Relaxed point defects in HgMoO4 (C2/c)

Each is one defect in a periodic cell, named by the atoms that it adds and removes. Nearby atoms may have rearranged, and its site needn't be the most stable one. Unless it was free, the lattice is the bulk crystal's, which may come from another functional.

One O vacancy (Hg12Mo12O47, charge +2), loosely relaxed in r2SCAN:
71
Lattice="3.8391 0 -9.5336 5.6393 9.2039 0.0354 5.6393 -9.2039 0.0354" pbc="T T T"
Hg 6.716 1.566 -9.453
O 8.117 -0.863 -9.385
O 8.126 5.373 -9.377
O 10.463 -2.624 -9.296
O 10.497 3.662 -9.339
O 4.939 0.576 -9.144
O 8.507 -6.896 -8.947
Mo 8.857 -8.475 -8.507
Mo 8.944 -1.926 -8.309
Mo 8.978 4.309 -8.323
O 7.434 -2.546 -7.287
O 9.823 -0.873 -7.269
O 7.458 3.651 -7.311
O 9.827 5.354 -7.264
O 13.088 0.558 -7.234
Hg 11.348 -4.529 -7.1
Hg 5.725 -1.433 -7.067
Hg 11.319 1.619 -7.085
O 7.132 -5.33 -6.967
O 9.519 -3.647 -6.957
O 7.168 0.872 -6.976
O 9.529 2.58 -6.95
O 7.298 7.061 -7.043
O 3.96 -0.317 -6.917
Mo 8.017 -4.287 -5.921
Mo 8.037 1.927 -5.923
Mo 8.028 8.083 -5.875
O 8.895 -5.372 -4.917
O 6.528 -3.655 -4.864
O 3.318 -2.165 -4.924
O 8.895 0.867 -4.872
O 6.511 2.541 -4.904
Hg 10.339 -1.548 -4.796
O 12.155 -0.574 -4.838
Hg 10.362 4.612 -4.707
O 6.208 -6.975 -4.575
O 8.595 -2.582 -4.569
O 6.258 -0.861 -4.579
O 2.948 0.595 -4.582
Hg 4.772 1.524 -4.65
O 8.575 3.64 -4.576
O 6.229 5.332 -4.637
Mo 7.064 4.283 -3.559
Mo 7.081 -8.005 -3.522
Mo 7.089 -1.949 -3.537
O 5.583 -2.576 -2.515
O 7.974 -0.923 -2.458
O 5.57 3.608 -2.544
O 7.899 5.354 -2.503
O 7.906 -6.974 -2.436
O 11.205 0.542 -2.436
Hg 9.406 1.544 -2.422
Hg 3.764 4.54 -2.366
Hg 3.827 -1.569 -2.348
O 5.33 6.883 -2.328
O 5.23 -5.363 -2.189
O 2.023 -0.586 -2.234
O 5.316 0.839 -2.191
O 7.664 2.564 -2.176
O 7.627 -3.682 -2.146
Mo 6.132 7.988 -1.321
Mo 6.102 -4.316 -1.138
Mo 6.157 1.92 -1.148
O 10.125 -0.496 -0.264
O 4.625 2.567 -0.159
O 6.933 -5.382 -0.079
O 4.57 -3.642 -0.145
Hg 8.353 -1.621 -0.063
O 7.044 0.891 -0.083
O 6.81 7.047 -0.071
Hg 8.426 4.631 0.049

One O vacancy (Hg12Mo12O47, charge +1, atomic moments summing to 0.9 μB), loosely relaxed in r2SCAN:
71
Lattice="3.8391 0 -9.5336 5.6393 9.2039 0.0354 5.6393 -9.2039 0.0354" pbc="T T T"
Hg 12.284 4.611 -9.465
O 8.144 -0.86 -9.393
O 4.935 0.411 -9.44
O 8.139 5.312 -9.372
O 10.502 -2.568 -9.306
O 10.511 3.618 -9.33
O 8.732 -6.754 -8.642
Mo 8.928 -8.399 -8.402
Mo 8.968 -1.919 -8.315
Mo 8.992 4.264 -8.31
O 7.441 -2.542 -7.307
O 7.465 3.649 -7.279
O 9.847 5.321 -7.265
O 9.813 -0.864 -7.25
O 13.005 0.415 -7.227
Hg 11.348 -4.534 -7.106
Hg 5.737 -1.426 -7.073
Hg 11.272 1.482 -7.1
O 7.114 -5.297 -6.962
O 9.527 -3.638 -6.959
O 7.12 0.879 -6.981
O 9.525 2.536 -6.951
O 7.331 6.935 -6.985
O 3.995 -0.292 -6.895
Mo 8.007 -4.265 -5.926
Mo 8.007 1.924 -5.933
Mo 8.01 8.073 -5.899
O 8.883 -5.345 -4.913
O 6.508 -3.63 -4.882
O 3.381 -2.105 -4.932
O 8.853 0.856 -4.882
O 6.49 2.551 -4.899
O 12.161 -0.616 -4.827
Hg 10.355 -1.575 -4.708
Hg 4.739 1.54 -4.668
Hg 10.357 4.61 -4.724
O 6.208 -6.957 -4.631
O 8.574 -2.551 -4.576
O 6.224 -0.852 -4.596
O 2.927 0.604 -4.597
O 8.572 3.63 -4.57
O 6.22 5.333 -4.598
Mo 7.05 -7.993 -3.554
Mo 7.073 -1.919 -3.542
Mo 7.069 4.272 -3.542
O 7.877 -6.96 -2.464
O 5.577 -2.553 -2.508
O 7.935 -0.863 -2.485
O 11.183 0.552 -2.525
O 5.567 3.626 -2.514
O 7.923 5.335 -2.494
Hg 3.803 -1.57 -2.396
Hg 9.394 1.53 -2.417
Hg 3.779 4.598 -2.353
O 1.997 -0.614 -2.291
O 5.263 -5.347 -2.179
O 7.635 -3.632 -2.174
O 10.827 -2.183 -2.194
O 5.274 0.855 -2.223
O 7.648 2.548 -2.181
Mo 6.122 1.912 -1.157
Mo 6.174 8.014 -1.224
Mo 6.127 -4.28 -1.143
O 10.152 -0.439 -0.225
O 7.007 -5.315 -0.098
O 4.595 -3.644 -0.133
O 7.008 0.855 -0.124
O 4.603 2.519 -0.136
O 6.878 6.909 -0.128
Hg 8.39 -1.52 -0.028
Hg 2.839 1.479 -0.008

One Hg vacancy (Hg11Mo12O48, charge -2), loosely relaxed in r2SCAN:
71
Lattice="3.8391 0 -9.5336 5.6393 9.2039 0.0354 5.6393 -9.2039 0.0354" pbc="T T T"
Hg 6.675 -4.618 -9.503
O 8.176 -6.956 -9.354
O 8.19 -0.859 -9.358
O 4.831 0.572 -9.39
O 8.112 5.241 -9.362
O 10.525 -2.534 -9.321
O 10.565 3.596 -9.326
Mo 9.099 -8.022 -8.338
Mo 9.01 -1.907 -8.297
Mo 8.963 4.141 -8.345
O 7.489 -2.543 -7.281
O 13.155 0.524 -7.256
O 9.876 5.19 -7.307
O 9.882 -6.969 -7.197
Hg 5.713 -1.526 -7.17
O 9.864 -0.869 -7.218
O 7.495 3.57 -7.232
Hg 11.365 1.493 -7.145
Hg 5.672 4.479 -7.146
O 3.933 -0.547 -7.01
O 9.564 2.453 -6.957
O 7.188 6.954 -6.962
O 7.196 -5.322 -6.943
O 9.562 -3.66 -6.947
O 7.202 0.744 -6.905
Mo 8.028 8.059 -5.951
Mo 8.047 -4.252 -5.91
Mo 8.049 1.843 -5.922
O 6.52 -3.611 -4.902
O 12.156 -0.542 -4.873
O 6.542 2.491 -4.884
O 8.927 7.035 -4.889
O 8.895 -5.287 -4.83
O 8.93 0.836 -4.829
Hg 10.37 4.607 -4.752
Hg 10.389 -1.537 -4.674
Hg 4.741 1.536 -4.748
O 6.189 -6.972 -4.629
O 8.599 -2.523 -4.557
O 6.226 -0.845 -4.628
O 2.939 0.581 -4.611
O 8.604 3.61 -4.553
O 6.198 5.243 -4.575
Mo 7.073 -7.977 -3.537
Mo 7.072 -1.883 -3.55
Mo 7.091 4.216 -3.511
O 7.916 -6.877 -2.552
O 5.557 -2.475 -2.513
O 7.924 -0.814 -2.514
O 11.196 0.614 -2.467
O 5.549 3.619 -2.49
O 7.935 5.318 -2.5
Hg 3.808 -1.411 -2.349
O 1.987 -0.499 -2.264
O 5.238 0.838 -2.264
Hg 9.397 1.577 -2.279
Hg 3.767 4.595 -2.326
O 5.255 -5.267 -2.239
O 7.63 -3.592 -2.178
O 7.604 2.543 -2.167
O 5.249 7.078 -2.158
Mo 6.109 -4.226 -1.162
Mo 6.022 1.89 -1.12
Mo 6.156 8.13 -1.119
O 6.928 -5.273 -0.099
O 4.594 -3.599 -0.139
O 10.196 -0.528 -0.101
O 6.941 0.818 -0.107
O 4.649 2.5 -0.106
O 7.011 7.037 -0.099
Hg 8.445 -1.516 0.043

One Hg vacancy (Hg11Mo12O48, charge -1, atomic moments summing to 0.9 μB), loosely relaxed in r2SCAN:
71
Lattice="3.8391 0 -9.5336 5.6393 9.2039 0.0354 5.6393 -9.2039 0.0354" pbc="T T T"
Hg 6.667 -4.61 -9.503
O 8.199 -0.857 -9.366
O 4.825 0.577 -9.387
O 8.099 5.237 -9.362
O 8.175 -6.967 -9.339
O 10.529 -2.536 -9.323
O 10.554 3.599 -9.324
Mo 9.099 -8.038 -8.323
Mo 9.014 -1.904 -8.3
Mo 8.96 4.157 -8.334
O 7.495 -2.539 -7.28
O 13.15 0.523 -7.255
O 9.864 5.209 -7.301
O 9.892 -6.991 -7.16
Hg 5.721 -1.524 -7.161
O 9.876 -0.864 -7.226
Hg 11.358 1.492 -7.155
O 7.493 3.568 -7.229
Hg 5.674 4.487 -7.148
O 7.19 -5.314 -6.955
O 9.564 -3.66 -6.95
O 3.931 -0.554 -7.009
O 9.563 2.461 -6.962
O 7.197 6.944 -6.977
O 7.208 0.744 -6.878
Mo 8.032 8.039 -5.952
Mo 8.045 -4.25 -5.914
Mo 8.057 1.851 -5.909
O 6.521 -3.612 -4.901
O 12.168 -0.554 -4.873
O 6.54 2.49 -4.867
O 8.922 7.018 -4.882
O 8.899 -5.29 -4.842
O 8.947 0.859 -4.808
O 6.173 -6.994 -4.651
Hg 10.387 -1.535 -4.686
Hg 4.741 1.535 -4.748
Hg 10.373 4.606 -4.739
O 8.599 -2.522 -4.56
O 6.221 -0.844 -4.618
O 2.941 0.581 -4.628
O 8.592 3.623 -4.552
O 6.2 5.258 -4.579
Mo 7.064 -7.985 -3.55
Mo 7.075 -1.884 -3.546
Mo 7.088 4.235 -3.51
O 7.912 -6.877 -2.581
O 5.556 -2.475 -2.51
O 7.929 -0.82 -2.505
O 11.197 0.608 -2.462
O 5.55 3.625 -2.488
O 7.925 5.329 -2.483
Hg 9.399 -4.611 -2.3
Hg 3.806 -1.418 -2.348
O 1.989 -0.497 -2.266
O 5.227 0.859 -2.301
Hg 9.403 1.578 -2.268
O 5.244 -5.271 -2.233
O 7.624 -3.596 -2.18
O 7.61 2.546 -2.169
O 5.258 7.063 -2.162
Mo 6.106 -4.23 -1.161
Mo 6.022 1.903 -1.136
Mo 6.16 8.116 -1.127
O 6.921 -5.277 -0.093
O 4.591 -3.598 -0.138
O 10.207 -0.531 -0.101
O 6.943 0.83 -0.122
O 4.657 2.494 -0.108
O 7.023 7.038 -0.098
Hg 8.453 -1.525 0.043

One Mo vacancy (Hg12Mo11O48, charge -6), loosely relaxed in r2SCAN:
71
Lattice="3.8391 0 -9.5336 5.6393 9.2039 0.0354 5.6393 -9.2039 0.0354" pbc="T T T"
O 4.979 0.254 -9.503
Hg 12.382 -1.574 -9.43
O 8.131 -0.826 -9.364
Hg 6.522 1.528 -9.423
O 10.367 3.575 -9.42
O 10.559 -2.416 -9.318
O 8.085 5.282 -9.33
O 13.11 2.62 -9.069
Mo 8.997 -1.859 -8.308
Mo 8.999 4.202 -8.308
O 4.885 2.642 -7.529
O 7.433 -2.415 -7.297
O 9.859 -0.823 -7.252
O 9.912 5.286 -7.287
Hg 5.612 -1.572 -7.178
Hg 11.478 1.532 -7.207
O 7.635 3.574 -7.198
O 12.989 0.218 -7.119
O 3.796 -0.829 -6.957
O 7.356 0.765 -7.012
O 9.699 2.526 -6.978
O 7.051 -5.132 -6.921
O 9.458 -3.518 -6.941
Hg 5.712 4.559 -6.893
O 6.987 6.69 -6.822
Hg 3.972 1.665 -6.068
Mo 7.877 7.95 -5.978
Mo 7.974 -4.088 -5.933
Mo 8.155 1.85 -5.927
O 6.445 -3.435 -4.898
O 9.083 0.801 -4.919
O 6.706 2.367 -4.873
O 8.785 -5.159 -4.845
Hg 4.728 -4.529 -4.761
O 8.758 7.001 -4.765
O 12.132 -0.575 -4.731
O 6.264 -6.952 -4.621
O 8.539 -2.399 -4.594
Hg 10.333 -1.438 -4.573
O 6.204 -0.703 -4.58
O 2.947 0.573 -4.629
O 8.71 3.557 -4.591
O 6.142 5.021 -4.516
Mo 7.075 -8.029 -3.544
Mo 7.079 -1.741 -3.539
Mo 7.082 3.918 -3.538
O 8.021 5.017 -2.555
O 7.889 -6.948 -2.474
O 5.618 -2.405 -2.489
Hg 3.824 -1.441 -2.508
O 7.956 -0.706 -2.496
O 11.205 0.575 -2.462
O 5.45 3.554 -2.491
Hg 9.43 -4.532 -2.321
O 2.033 -0.561 -2.336
O 5.413 6.999 -2.315
O 5.374 -5.169 -2.235
O 7.713 -3.439 -2.183
O 5.079 0.798 -2.168
O 7.455 2.365 -2.208
Mo 6.182 -4.092 -1.151
Mo 6.004 1.847 -1.158
Mo 6.284 7.954 -1.103
Hg 10.19 1.654 -1.003
O 7.105 -5.132 -0.159
Hg 8.454 4.548 -0.173
O 7.179 6.709 -0.248
O 4.694 -3.521 -0.144
O 10.363 -0.84 -0.122
O 6.803 0.762 -0.072
O 4.465 2.52 -0.103

One Mo vacancy (Hg12Mo11O48, charge -5, atomic moments summing to 0.9 μB), relaxed in r2SCAN:
71
Lattice="3.8391 0 -9.5336 5.6393 9.2039 0.0354 5.6393 -9.2039 0.0354" pbc="T T T"
Hg 12.377 -1.54 -9.433
O 8.166 -0.826 -9.386
O 10.492 3.553 -9.352
O 8.134 5.22 -9.352
O 10.552 -2.423 -9.319
O 7.893 -6.495 -8.917
Mo 8.999 -1.864 -8.308
Mo 8.999 4.14 -8.307
O 10.111 -6.501 -7.685
O 7.443 -2.42 -7.296
O 7.507 3.552 -7.265
O 9.863 5.222 -7.264
Hg 5.62 -1.536 -7.179
O 9.832 -0.827 -7.23
O 12.974 0.295 -7.088
Hg 11.343 1.45 -7.081
Hg 5.674 4.558 -7.05
O 3.771 -0.837 -6.976
O 7.195 0.774 -6.996
O 9.575 2.471 -6.967
O 7.014 -5.12 -6.881
O 9.485 -3.543 -6.942
O 6.959 6.753 -6.897
Hg 3.768 1.679 -6.172
Mo 7.861 7.946 -5.99
Mo 7.971 -4.087 -5.912
Mo 8.016 1.834 -5.892
O 6.438 -3.454 -4.879
O 8.935 0.78 -4.891
O 6.594 2.407 -4.868
O 8.785 -5.159 -4.835
Hg 4.719 -4.56 -4.764
O 8.714 6.972 -4.792
O 12.117 -0.564 -4.736
O 6.253 -6.949 -4.61
O 8.539 -2.41 -4.605
Hg 10.333 -1.454 -4.569
O 6.195 -0.726 -4.578
O 2.953 0.58 -4.616
O 8.65 3.575 -4.632
O 6.145 5.076 -4.54
Mo 7.075 -8.03 -3.54
Mo 7.081 -1.753 -3.539
Mo 7.081 4.005 -3.54
O 7.898 -6.945 -2.475
O 5.618 -2.412 -2.477
Hg 3.825 -1.452 -2.512
O 7.969 -0.725 -2.501
O 11.199 0.581 -2.464
O 5.508 3.575 -2.451
O 8.017 5.076 -2.539
Hg 3.799 4.641 -2.355
O 2.042 -0.559 -2.34
O 5.452 6.968 -2.289
O 5.369 -5.168 -2.245
O 7.718 -3.458 -2.203
O 5.224 0.782 -2.195
O 7.565 2.409 -2.214
Mo 6.183 -4.091 -1.171
Mo 6.142 1.834 -1.191
Mo 6.298 7.946 -1.09
Hg 10.395 1.677 -0.896
O 7.139 -5.122 -0.2
O 7.206 6.761 -0.179
O 4.669 -3.543 -0.142
O 10.388 -0.843 -0.105
O 6.964 0.771 -0.09
O 4.587 2.467 -0.112
O 1.176 0.305 0.003
Hg 2.813 1.452 -0.003
Hg 8.482 4.562 -0.025

One interstitial O atom (Hg12Mo12O49, charge -2), loosely relaxed in r2SCAN:
73
Lattice="3.8391 0 -9.5336 5.6393 9.2039 0.0354 5.6393 -9.2039 0.0354" pbc="T T T"
Hg 6.68 1.589 -9.467
Hg 12.326 4.55 -9.474
O 8.184 -6.974 -9.391
O 8.163 -0.899 -9.406
O 4.898 0.578 -9.392
O 10.555 3.412 -9.424
O 8.242 5.246 -9.353
O 10.561 -2.552 -9.341
Mo 9.027 -8.031 -8.327
Mo 9.015 -1.924 -8.314
Mo 9.112 4.29 -8.178
O 10.798 5.186 -7.898
O 7.337 3.263 -7.461
O 9.869 -6.992 -7.251
O 7.586 -2.558 -7.269
O 9.882 -0.829 -7.298
O 13.106 0.594 -7.303
Hg 5.461 -1.946 -7.204
Hg 11.321 1.561 -7.175
Hg 5.786 4.517 -7.121
O 3.883 -0.538 -6.985
O 9.548 2.525 -6.971
O 7.419 -5.388 -6.937
O 9.7 -3.593 -6.893
O 12.7 -2.097 -6.907
O 7.22 0.621 -6.927
O 8.78 5.181 -6.71
Mo 7.988 1.827 -5.991
Mo 8.159 -4.24 -5.914
Mo 7.987 8.13 -5.926
O 6.579 -3.657 -4.933
O 12.097 -0.381 -4.908
O 8.981 0.874 -4.923
O 6.549 2.453 -4.903
O 9.028 -5.232 -4.798
Hg 10.356 -1.441 -4.774
Hg 10.365 4.631 -4.841
O 8.78 7.116 -4.782
O 6.18 -0.902 -4.675
O 2.907 0.678 -4.669
Hg 4.74 1.556 -4.716
O 6.196 -6.855 -4.611
O 8.621 -2.495 -4.569
O 6.306 5.282 -4.609
O 8.621 3.556 -4.514
Mo 7.07 -7.913 -3.572
Mo 7.07 -1.895 -3.588
Mo 7.134 4.231 -3.529
O 7.904 -0.786 -2.574
O 7.929 -6.866 -2.519
O 5.57 -2.5 -2.539
O 11.22 0.637 -2.484
O 5.59 3.62 -2.548
Hg 3.812 -1.444 -2.376
Hg 9.415 1.564 -2.398
O 7.965 5.284 -2.448
O 5.297 -5.247 -2.292
O 2.018 -0.438 -2.301
Hg 3.848 4.662 -2.299
O 5.291 7.046 -2.291
O 7.675 -3.565 -2.179
O 5.136 0.922 -2.218
O 7.613 2.457 -2.245
Mo 6.147 -4.236 -1.185
Mo 6.145 8.114 -1.241
Mo 6.137 1.872 -1.135
O 1.449 -2.115 -0.29
O 6.987 -5.338 -0.171
O 6.956 0.688 -0.188
O 4.661 -3.645 -0.142
O 10.27 -0.55 -0.121
O 4.634 2.522 -0.112
Hg 8.501 -1.571 0.048

One interstitial O atom (Hg12Mo12O49, charge -1, atomic moments summing to 0.9 μB), loosely relaxed in r2SCAN:
73
Lattice="3.8391 0 -9.5336 5.6393 9.2039 0.0354 5.6393 -9.2039 0.0354" pbc="T T T"
Hg 6.68 -4.633 -9.506
Hg 6.679 1.601 -9.464
O 8.174 -6.969 -9.397
O 8.157 -0.868 -9.388
O 4.901 0.582 -9.398
O 10.556 3.499 -9.449
O 8.221 5.24 -9.385
O 10.545 -2.527 -9.343
Mo 9.021 -8.029 -8.34
Mo 9.017 -1.903 -8.318
Mo 9.081 4.223 -8.287
O 10.633 5.205 -7.832
O 7.39 3.403 -7.435
O 9.863 -6.993 -7.261
O 7.535 -2.541 -7.28
O 9.866 -0.818 -7.285
O 13.122 0.568 -7.301
Hg 5.639 -1.681 -7.188
Hg 11.341 1.535 -7.136
Hg 5.769 4.586 -7.126
O 7.364 -5.364 -6.963
O 3.892 -0.58 -7.022
O 7.202 0.72 -6.96
O 9.561 2.501 -6.977
O 9.646 -3.577 -6.909
O 12.706 -2.142 -6.923
O 8.915 5.191 -6.71
Mo 8.02 1.855 -5.968
Mo 8.123 -4.243 -5.917
Mo 7.997 8.088 -5.943
O 6.572 -3.647 -4.922
O 12.115 -0.421 -4.917
O 8.934 0.844 -4.903
O 6.537 2.485 -4.925
O 8.99 -5.256 -4.822
Hg 4.744 1.551 -4.759
Hg 10.384 4.603 -4.798
O 8.79 7.077 -4.804
Hg 10.377 -1.479 -4.748
O 2.928 0.636 -4.671
O 6.213 -6.889 -4.601
O 8.622 -2.503 -4.56
O 6.203 -0.879 -4.633
O 6.287 5.283 -4.615
O 8.617 3.55 -4.527
Mo 7.091 -7.953 -3.57
Mo 7.082 -1.901 -3.564
Mo 7.116 4.222 -3.544
O 5.577 3.599 -2.556
O 7.947 -6.911 -2.508
O 5.569 -2.517 -2.529
O 7.917 -0.812 -2.528
O 11.226 0.6 -2.495
O 7.954 5.267 -2.465
Hg 3.801 -1.488 -2.391
Hg 9.43 1.546 -2.383
Hg 3.821 4.631 -2.351
O 5.281 -5.271 -2.252
O 2.02 -0.476 -2.303
O 5.304 7.003 -2.267
O 7.661 -3.589 -2.181
O 5.168 0.883 -2.209
O 7.623 2.455 -2.24
Mo 6.133 -4.237 -1.174
Mo 6.141 1.868 -1.164
Mo 6.149 8.089 -1.231
O 1.45 -2.124 -0.256
O 6.975 0.742 -0.166
O 6.987 -5.314 -0.145
O 4.638 -3.634 -0.122
O 10.27 -0.547 -0.133
O 4.654 2.527 -0.093
Hg 8.491 -1.546 0.034

One interstitial Hg atom (Hg13Mo12O48, charge +2), loosely relaxed in r2SCAN:
73
Lattice="3.8391 0 -9.5336 5.6393 9.2039 0.0354 5.6393 -9.2039 0.0354" pbc="T T T"
O 4.822 0.508 -9.464
O 8.159 -0.865 -9.358
O 13.709 2.235 -9.381
O 10.449 3.546 -9.383
O 10.507 -2.585 -9.322
Mo 8.807 4.102 -8.475
Mo 8.905 -8.097 -8.422
Mo 9.045 -1.88 -8.294
Hg 5.647 -2.888 -7.594
O 13.071 0.442 -7.36
O 7.413 3.498 -7.392
O 9.806 -7.13 -7.313
O 9.919 -0.814 -7.271
O 9.588 5.21 -7.326
O 3.832 -0.76 -7.172
Hg 11.308 -4.661 -7.129
O 7.577 -2.383 -7.136
Hg 11.371 1.522 -7.11
O 7.208 -5.203 -6.986
O 7.139 6.87 -7.007
O 9.602 -3.591 -6.892
O 7.474 0.843 -6.927
O 9.63 2.572 -6.879
Hg 5.743 -0.177 -6.77
Mo 7.997 7.94 -5.979
Mo 8.111 -4.243 -5.87
Mo 8.245 1.972 -5.787
O 8.945 -5.376 -4.882
O 6.562 -3.646 -4.855
O 12.165 -0.558 -4.929
O 6.586 2.5 -4.889
O 8.871 6.929 -4.904
O 6.242 -6.987 -4.654
Hg 10.391 -1.567 -4.737
O 2.979 0.534 -4.678
O 9.032 0.884 -4.74
Hg 4.78 -4.611 -4.648
Hg 4.72 1.639 -4.611
O 8.605 3.644 -4.594
O 6.219 5.306 -4.623
O 8.625 -2.583 -4.507
O 6.263 -0.86 -4.539
Mo 7.096 -8.059 -3.616
Mo 7.017 4.224 -3.568
Mo 7.1 -1.948 -3.489
O 5.521 3.56 -2.585
O 7.954 -7.014 -2.541
O 5.558 -2.549 -2.493
O 11.224 0.524 -2.546
O 7.9 5.233 -2.487
Hg 9.367 -4.657 -2.398
Hg 3.777 -1.564 -2.383
O 7.961 -0.889 -2.448
O 1.989 -0.59 -2.286
Hg 9.448 1.513 -2.313
O 5.219 6.968 -2.326
O 5.227 -5.327 -2.209
O 7.601 -3.657 -2.17
O 5.256 0.816 -2.236
O 7.641 2.483 -2.167
Mo 6.077 8.017 -1.276
Mo 6.155 1.827 -1.167
Mo 6.088 -4.283 -1.136
O 10.195 -0.55 -0.22
O 6.888 6.91 -0.219
O 6.95 -5.357 -0.105
O 4.573 -3.674 -0.101
O 6.959 0.744 -0.118
Hg 2.755 1.496 -0.144
O 4.578 2.424 -0.141
Hg 8.477 4.412 -0.113
Hg 8.432 -1.571 0.006
O 4.198 5.195 0.007

One interstitial Hg atom (Hg13Mo12O48, charge +1, atomic moments summing to 0.9 μB), relaxed in r2SCAN:
73
Lattice="3.8391 0 -9.5336 5.6393 9.2039 0.0354 5.6393 -9.2039 0.0354" pbc="T T T"
Hg 12.299 -1.615 -9.472
O 4.849 0.462 -9.47
O 8.159 -0.962 -9.389
O 13.734 2.178 -9.355
O 10.467 3.548 -9.36
O 10.542 -2.653 -9.291
Mo 8.971 -8.135 -8.393
Mo 8.843 4.107 -8.449
Mo 9.062 -1.933 -8.285
Hg 5.545 -2.722 -7.795
O 13.053 0.477 -7.36
O 7.401 3.483 -7.422
O 9.864 -7.132 -7.311
O 9.916 -0.818 -7.297
O 9.555 5.192 -7.259
O 7.611 -2.461 -7.152
O 3.775 -0.679 -7.167
Hg 11.351 1.54 -7.135
Hg 5.677 4.529 -7.146
O 7.17 -5.215 -6.967
O 7.466 0.885 -7.037
O 7.105 6.885 -6.987
O 9.614 -3.612 -6.883
O 9.628 2.589 -6.859
Hg 5.844 -0.417 -6.504
Mo 7.963 8 -6.001
Mo 8.061 -4.209 -5.887
Mo 8.18 1.961 -5.839
O 12.122 -0.484 -4.957
O 8.935 -5.317 -4.886
O 6.559 2.523 -4.927
O 8.866 7.03 -4.896
O 6.541 -3.601 -4.849
Hg 10.369 -1.525 -4.769
O 8.934 0.863 -4.766
Hg 4.758 -4.572 -4.701
O 2.937 0.613 -4.718
Hg 4.674 1.711 -4.712
O 6.204 -6.919 -4.6
O 8.595 3.667 -4.601
O 6.201 5.304 -4.594
O 8.613 -2.551 -4.502
O 6.281 -0.798 -4.35
Mo 7.086 -8.015 -3.613
Mo 7.05 4.242 -3.555
Mo 7.141 -1.968 -3.398
O 5.544 3.553 -2.568
O 7.96 -7.002 -2.523
O 11.21 0.547 -2.54
O 7.912 5.273 -2.486
Hg 9.392 -4.674 -2.388
O 5.572 -2.56 -2.432
O 10.801 -2.206 -2.351
Hg 3.774 -1.571 -2.395
O 8.03 -0.942 -2.351
O 1.975 -0.582 -2.354
O 5.279 0.801 -2.268
Hg 9.437 1.535 -2.327
O 5.225 -5.344 -2.221
O 7.614 -3.694 -2.173
O 7.65 2.518 -2.181
Mo 6.051 8.029 -1.345
Mo 6.142 1.827 -1.196
Mo 6.1 -4.33 -1.133
O 6.915 6.866 -0.388
O 10.218 -0.59 -0.205
O 6.991 0.761 -0.16
O 6.979 -5.423 -0.141
O 4.61 -3.751 -0.065
Hg 2.798 1.423 -0.078
O 4.597 2.396 -0.145
Hg 8.51 4.362 -0.041
O 4.238 5.195 0.009

One interstitial Mo atom (Hg12Mo13O48, charge +6), loosely relaxed in r2SCAN:
73
Lattice="3.8391 0 -9.5336 5.6393 9.2039 0.0354 5.6393 -9.2039 0.0354" pbc="T T T"
Hg 12.268 -1.46 -9.454
O 5.294 -2.371 -9.443
O 10.48 -2.401 -9.355
O 8.073 -0.729 -9.45
O 13.777 2.065 -9.404
O 8.218 5.38 -9.354
O 4.924 0.411 -9.193
O 10.776 4.13 -9.135
Mo 8.885 -1.864 -8.463
Mo 8.813 4.11 -8.439
Mo 8.981 -8.116 -8.249
Mo 5.732 -3.609 -8.182
O 7.13 -2.464 -7.522
O 13.037 0.491 -7.283
O 7.479 3.855 -7.272
O 9.742 -6.977 -7.238
O 6.855 -4.918 -7.176
O 9.571 -0.91 -7.226
O 9.907 5.514 -7.2
Hg 11.277 -4.359 -7.078
O 7.265 1.134 -7.146
Hg 11.359 1.601 -7.074
O 9.353 -3.611 -6.978
O 3.805 -0.596 -7.017
Hg 5.926 -0.604 -6.892
O 9.619 2.702 -6.926
O 7.12 6.902 -6.942
Mo 7.997 -4.206 -5.868
Mo 8.142 2.009 -5.895
Mo 8.003 7.971 -5.902
O 8.668 -5.488 -5.016
O 8.868 0.81 -4.944
O 6.523 2.537 -4.931
O 6.504 -3.607 -4.832
Hg 10.37 -1.579 -4.791
O 12.147 -0.582 -4.808
Hg 4.703 1.571 -4.777
O 8.866 6.953 -4.826
Hg 4.757 -4.647 -4.574
O 8.606 -2.635 -4.644
O 6.353 -0.805 -4.628
O 2.938 0.544 -4.607
O 8.577 3.601 -4.591
O 6.213 5.323 -4.556
O 6.165 -7.031 -4.458
Mo 6.996 4.156 -3.604
Mo 7.091 -8.107 -3.514
Mo 7.088 -1.935 -3.548
O 5.5 3.475 -2.575
O 5.631 -2.501 -2.512
O 8.059 -0.933 -2.528
Hg 9.331 1.132 -2.469
Hg 9.392 -4.675 -2.382
Hg 3.771 -1.652 -2.411
O 11.231 0.357 -2.392
O 2.301 2.112 -2.417
O 7.935 5.031 -2.403
O 7.579 2.272 -2.292
O 5.429 -5.257 -2.176
O 5.205 0.61 -2.243
O 7.717 -3.582 -2.132
O 2.026 -0.63 -2.114
O 5.469 6.777 -2.059
Mo 6.048 1.75 -1.314
Mo 6.135 8.026 -1.158
Mo 6.222 -4.169 -1.071
Hg 9.01 3.757 -0.867
O 4.608 -3.603 -0.14
O 10.294 -0.67 -0.107
O 6.843 0.89 -0.074
Hg 2.729 1.635 -0.119
O 4.708 2.673 -0.131
O 7.078 -5.198 0.028
